Relaxed point defects in Al2C3N6 (R-3c)

Each is one defect in a periodic cell, named by the atoms that it adds and removes. Nearby atoms may have rearranged, and its site needn't be the most stable one. Unless it was free, the lattice is the bulk crystal's, which may come from another functional.

Al in place of one N atom (Al17C24N47, charge +1, atomic moments summing to 0.6 μB), loosely relaxed in r2SCAN:
88
Lattice="-10.8581 0 0 -5.4291 -9.4034 0 -5.4291 -3.1345 9.1568" pbc="T T T"
Al -8.429 -7.822 0.038
Al -10.924 -6.128 0.037
Al -8.1 -1.507 0.019
Al -5.389 -6.095 0.103
N -7.13 -6.551 0.891
N -15.505 -7.804 0.965
N -10.283 -4.557 1.047
N -7.117 -2.818 1.038
N -9.895 -1.436 1.016
N -12.935 -9.318 1.088
N -7.48 -9.3 1.051
N -12.623 -6.424 1.063
N -4.821 -4.635 1.143
N -12.525 -2.797 1.058
N -4.357 -1.762 1.094
N -9.942 -7.47 1.171
C -7.32 -6.41 2.118
C -15.406 -7.952 2.207
C -9.987 -4.53 2.24
C -12.541 -3.121 2.238
C -7.155 -3.141 2.219
C -10.044 -1.507 2.242
C -12.717 -9.3 2.3
C -7.3 -9.293 2.274
C -12.769 -6.357 2.276
C -4.555 -4.577 2.34
C -4.583 -1.638 2.294
C -9.936 -7.799 2.363
N -7.536 -6.328 3.312
N -15.265 -8.116 3.39
N -9.74 -4.448 3.435
N -7.101 -3.459 3.388
N -12.485 -3.438 3.418
N -10.235 -1.577 3.438
N -12.549 -9.239 3.507
N -7.124 -9.245 3.472
N -9.849 -8.142 3.524
N -12.954 -6.329 3.481
N -4.334 -4.462 3.527
N -4.843 -1.591 3.487
Al -13.514 -4.738 4.527
Al -16.316 -9.439 4.559
Al -13.542 -7.871 4.632
Al -8.191 -7.857 4.6
Al -8.031 -4.721 4.579
Al -10.811 -3.19 4.571
Al -5.528 -3.161 4.598
Al -10.92 -9.614 4.73
N -16.895 -11.017 5.648
N -14.655 -9.152 5.64
N -17.348 -8.089 5.597
N -8.746 -6.286 5.622
N -11.82 -4.527 5.604
N -9.16 -9.169 5.741
N -11.929 -8.171 5.704
N -14.159 -6.303 5.691
N -6.459 -4.435 5.685
N -14.403 -3.399 5.71
N -9.185 -3.364 5.684
N -11.353 -11.145 5.87
C -17.155 -10.863 6.83
C -14.614 -9.398 6.838
C -17.159 -7.864 6.783
C -8.979 -6.154 6.815
C -11.828 -4.704 6.811
C -9.191 -9.395 6.932
C -11.72 -7.963 6.886
C -14.425 -6.139 6.872
C -6.358 -3.89 6.891
C -14.389 -3.218 6.886
C -9.047 -3.168 6.878
C -6.095 -2.411 7.022
N -17.38 -10.635 8.013
N -14.656 -9.621 8.038
N -16.95 -7.72 7.979
N -9.184 -5.961 8.007
N -11.902 -4.882 8.019
N -9.281 -9.647 8.135
N -11.468 -7.813 8.073
N -14.652 -5.907 8.056
N -14.359 -3.078 8.145
N -8.894 -3.05 8.093
N -6.408 -4.537 8.158
Al -5.404 -3.047 8.879
Al -16.395 -6.12 8.962
Al -18.958 -10.922 9.092
Al -10.842 -6.182 9.097
Al -8.136 -4.643 9.126

Al in place of one C atom (Al17C23N48, charge -1), loosely relaxed in r2SCAN:
88
Lattice="-10.8581 0 0 -5.4291 -9.4034 0 -5.4291 -3.1345 9.1568" pbc="T T T"
Al -10.774 -6.295 0.016
Al -5.403 -6.288 0.05
Al -8.14 -1.579 0.013
Al -8.246 -7.811 0.073
Al -2.697 -1.556 0.055
N -15.232 -7.68 0.936
N -12.937 -9.427 1.034
N -9.793 -1.82 1.034
N -7.544 -9.401 1.113
N -12.527 -6.519 1.068
N -4.78 -4.735 1.102
N -12.524 -2.864 1.099
N -7.084 -2.888 1.093
N -4.373 -1.819 1.103
N -9.96 -7.72 1.223
N -6.987 -6.588 1.194
N -10.304 -4.686 1.161
C -15.357 -7.831 2.147
C -12.666 -9.29 2.22
C -10.04 -1.667 2.227
C -7.33 -9.308 2.317
C -12.743 -6.366 2.254
C -10.029 -4.595 2.339
C -4.569 -4.624 2.297
C -12.564 -3.139 2.287
C -7.126 -3.133 2.289
C -4.575 -1.639 2.293
C -9.925 -7.834 2.425
C -7.231 -6.381 2.368
N -15.447 -7.928 3.348
N -12.448 -9.08 3.399
N -10.336 -1.579 3.4
N -7.143 -9.155 3.509
N -12.992 -6.275 3.454
N -7.527 -6.248 3.549
N -9.798 -4.441 3.534
N -4.384 -4.444 3.488
N -12.531 -3.415 3.475
N -7.093 -3.378 3.485
N -4.805 -1.531 3.485
N -9.847 -7.989 3.642
Al -16.266 -9.377 4.538
Al -10.87 -9.391 4.541
Al -13.736 -7.849 4.475
Al -13.563 -4.714 4.522
Al -8.152 -4.685 4.564
Al -10.856 -3.113 4.615
Al -5.415 -3.148 4.602
Al -8.147 -7.817 4.659
N -14.624 -9.205 5.288
N -16.933 -10.988 5.638
N -11.454 -11.012 5.641
N -14.21 -6.247 5.627
N -14.61 -3.367 5.63
N -9.217 -9.147 5.676
N -17.375 -8.074 5.709
N -8.758 -6.247 5.718
N -11.9 -4.458 5.668
N -6.47 -4.433 5.676
N -9.196 -3.349 5.705
N -12.079 -8.246 5.812
C -17.144 -10.887 6.836
C -11.7 -10.887 6.83
Al -13.945 -9.367 6.831
C -14.438 -6.169 6.824
C -14.402 -3.229 6.824
C -9.157 -9.398 6.866
C -17.153 -7.921 6.899
C -11.734 -7.948 6.95
C -8.982 -6.169 6.912
C -11.858 -4.718 6.86
C -6.432 -4.693 6.87
C -9.003 -3.227 6.907
N -17.336 -10.733 8.031
N -11.981 -10.626 7.991
N -14.616 -6.046 8.027
N -14.16 -3.149 8.015
N -9.17 -9.643 8.057
N -16.908 -7.823 8.091
N -11.435 -7.804 8.12
N -9.174 -6.033 8.11
N -11.887 -4.976 8.055
N -6.465 -4.95 8.062
N -8.759 -3.153 8.101
N -14.555 -9.593 8.4
Al -18.97 -10.985 9.075
Al -16.278 -6.288 9.114
Al -10.832 -6.252 9.145

C in place of one N atom (Al16C25N47, charge -1), relaxed in r2SCAN:
88
Lattice="-10.8581 0 0 -5.4291 -9.4034 0 -5.4291 -3.1345 9.1568" pbc="T T T"
Al -10.843 -6.271 0.047
Al -5.457 -6.324 -0.001
Al -8.136 -1.563 0.034
Al -2.734 -1.57 0.035
N -12.944 -9.412 1.075
N -7.562 -9.436 1.122
N -15.205 -7.577 1.112
N -9.798 -7.58 1.097
N -12.497 -6.521 1.105
N -7.1 -6.478 1.141
N -10.239 -4.694 1.094
N -4.824 -4.73 1.091
N -12.529 -2.88 1.099
N -7.104 -2.884 1.077
N -9.803 -1.809 1.096
N -4.397 -1.835 1.051
C -4.576 -1.658 2.248
C -12.715 -9.301 2.271
C -7.306 -9.326 2.307
C -15.259 -7.833 2.301
C -9.839 -7.839 2.291
C -12.712 -6.356 2.295
C -7.287 -6.35 2.334
C -10.001 -4.603 2.288
C -4.587 -4.618 2.282
C -12.562 -3.13 2.293
C -7.138 -3.149 2.271
C -10.005 -1.654 2.291
N -4.779 -1.546 3.441
N -7.084 -9.152 3.499
N -12.518 -9.128 3.461
N -15.242 -8.086 3.499
N -9.812 -8.099 3.484
N -12.964 -6.254 3.486
N -7.52 -6.274 3.536
N -9.8 -4.45 3.483
N -4.383 -4.444 3.478
N -12.524 -3.382 3.488
N -7.099 -3.41 3.461
N -10.243 -1.561 3.486
Al -16.286 -9.396 4.544
Al -13.587 -4.694 4.534
Al -10.865 -9.431 4.558
Al -13.565 -7.841 4.621
Al -8.15 -7.84 4.623
Al -8.133 -4.702 4.55
Al -10.854 -3.136 4.623
Al -5.438 -3.1 4.622
N -11.463 -10.961 5.558
N -16.897 -10.977 5.676
N -14.615 -9.152 5.671
N -9.184 -9.138 5.68
N -17.34 -8.089 5.692
N -11.917 -8.073 5.67
N -14.194 -6.272 5.671
N -8.768 -6.272 5.672
N -11.909 -4.449 5.662
N -6.478 -4.434 5.688
N -14.625 -3.392 5.68
N -9.198 -3.386 5.671
C -11.701 -10.901 6.794
C -17.128 -10.882 6.872
C -14.593 -9.4 6.868
C -9.12 -9.392 6.876
C -17.143 -7.926 6.885
C -11.715 -7.929 6.866
C -14.434 -6.172 6.864
C -8.997 -6.193 6.868
C -11.872 -4.709 6.856
C -6.45 -4.682 6.882
C -14.424 -3.224 6.872
C -9.024 -3.247 6.877
C -11.887 -10.782 8.039
N -11.906 -4.968 8.047
N -17.324 -10.727 8.066
N -14.651 -9.647 8.061
N -9.117 -9.629 8.072
N -16.91 -7.825 8.08
N -11.475 -7.82 8.058
N -9.191 -6.055 8.064
N -14.639 -6.008 8.057
N -6.492 -4.955 8.074
N -8.826 -3.165 8.075
N -14.171 -3.129 8.063
Al -18.994 -10.965 9.116
Al -13.54 -10.976 9.087
Al -16.296 -6.259 9.116
Al -10.861 -6.293 9.111
